Relaxed crystal structures

Na2RuTaO6 (P21/c), relaxed in r2SCAN:
{"group": "P2_1/c", "cell": {"a": 5.39, "b": 5.436, "c": 9.38, "beta": 125.04}, "sites": [["Na", "4e", 0.2536, 0.0274, 0.7502], ["Ta", "2a", 0, 0, 0], ["Ru", "2d", 0.5, 0, 0.5], ["O", "4e", 0.1896, 0.0123, 0.2526], ["O", "4e", 0.2433, 0.7072, 0.0322], ["O", "4e", 0.3261, 0.2117, 0.0319]]}

Na2RuTaO6 (P21/c), relaxed in HSE06:
{"group": "P2_1/c", "cell": {"a": 5.392, "b": 5.428, "c": 9.376, "beta": 125.09}, "sites": [["Na", "4e", 0.2524, 0.0216, 0.7501], ["Ta", "2a", 0, 0, 0], ["Ru", "2d", 0.5, 0, 0.5], ["O", "4e", 0.1959, 0.0101, 0.2532], ["O", "4e", 0.2454, 0.7107, 0.0292], ["O", "4e", 0.3192, 0.2166, 0.0289]]}

Na2RuNbO6 (P21/c), relaxed in r2SCAN:
{"group": "P2_1/c", "cell": {"a": 5.393, "b": 5.438, "c": 9.384, "beta": 125.05}, "sites": [["Na", "4e", 0.2536, 0.0275, 0.7502], ["Nb", "2a", 0, 0, 0], ["Ru", "2d", 0.5, 0, 0.5], ["O", "4e", 0.1907, 0.012, 0.2528], ["O", "4e", 0.2435, 0.7073, 0.0319], ["O", "4e", 0.3257, 0.2122, 0.0315]]}

Na2RuVO6 (P1), relaxed in r2SCAN:
{"group": "P1", "cell": {"a": 5.217, "b": 5.22, "c": 5.372, "alpha": 118.48, "beta": 118.71, "gamma": 90.41}, "sites": [["Na", "1a", 0, 0, 0], ["Na", "1a", 0.4898, 0.4858, 0.9788], ["Ru", "1a", 0.2428, 0.75, 0.4916], ["V", "1a", 0.7188, 0.225, 0.451], ["O", "1a", 0.0361, 0.0622, 0.5248], ["O", "1a", 0.0444, 0.5629, 0.0381], ["O", "1a", 0.4557, 0.453, 0.5043], ["O", "1a", 0.4762, 0.9699, 0.0234], ["O", "1a", 0.5804, 0.0121, 0.5878], ["O", "1a", 0.9173, 0.5116, 0.4536]]}

Ag2RuTaO6 (P21/c), relaxed in r2SCAN:
{"group": "P2_1/c", "cell": {"a": 5.455, "b": 5.466, "c": 9.499, "beta": 124.98}, "sites": [["Ag", "4e", 0.2496, 0.0058, 0.7501], ["Ta", "2a", 0, 0, 0], ["Ru", "2d", 0.5, 0, 0.5], ["O", "4e", 0.2161, 0.0084, 0.2524], ["O", "4e", 0.2229, 0.6997, 0.0181], ["O", "4e", 0.3183, 0.2051, 0.0176]]}

Na2RuTaO6 (P21/m), relaxed in r2SCAN:
{"group": "P2_1/m", "cell": {"a": 5.445, "b": 7.657, "c": 5.393, "beta": 90.06}, "sites": [["Na", "2e", 0.0262, 0.75, 0.508], ["Na", "2e", 0.5317, 0.75, 0.9952], ["Ru", "2a", 0, 0, 0], ["Ta", "2d", 0.5, 0, 0.5], ["O", "2e", 0.011, 0.25, 0.9305], ["O", "2e", 0.5144, 0.25, 0.5722], ["O", "4f", 0.7166, 0.0347, 0.2111], ["O", "4f", 0.2119, 0.0364, 0.2845]]}
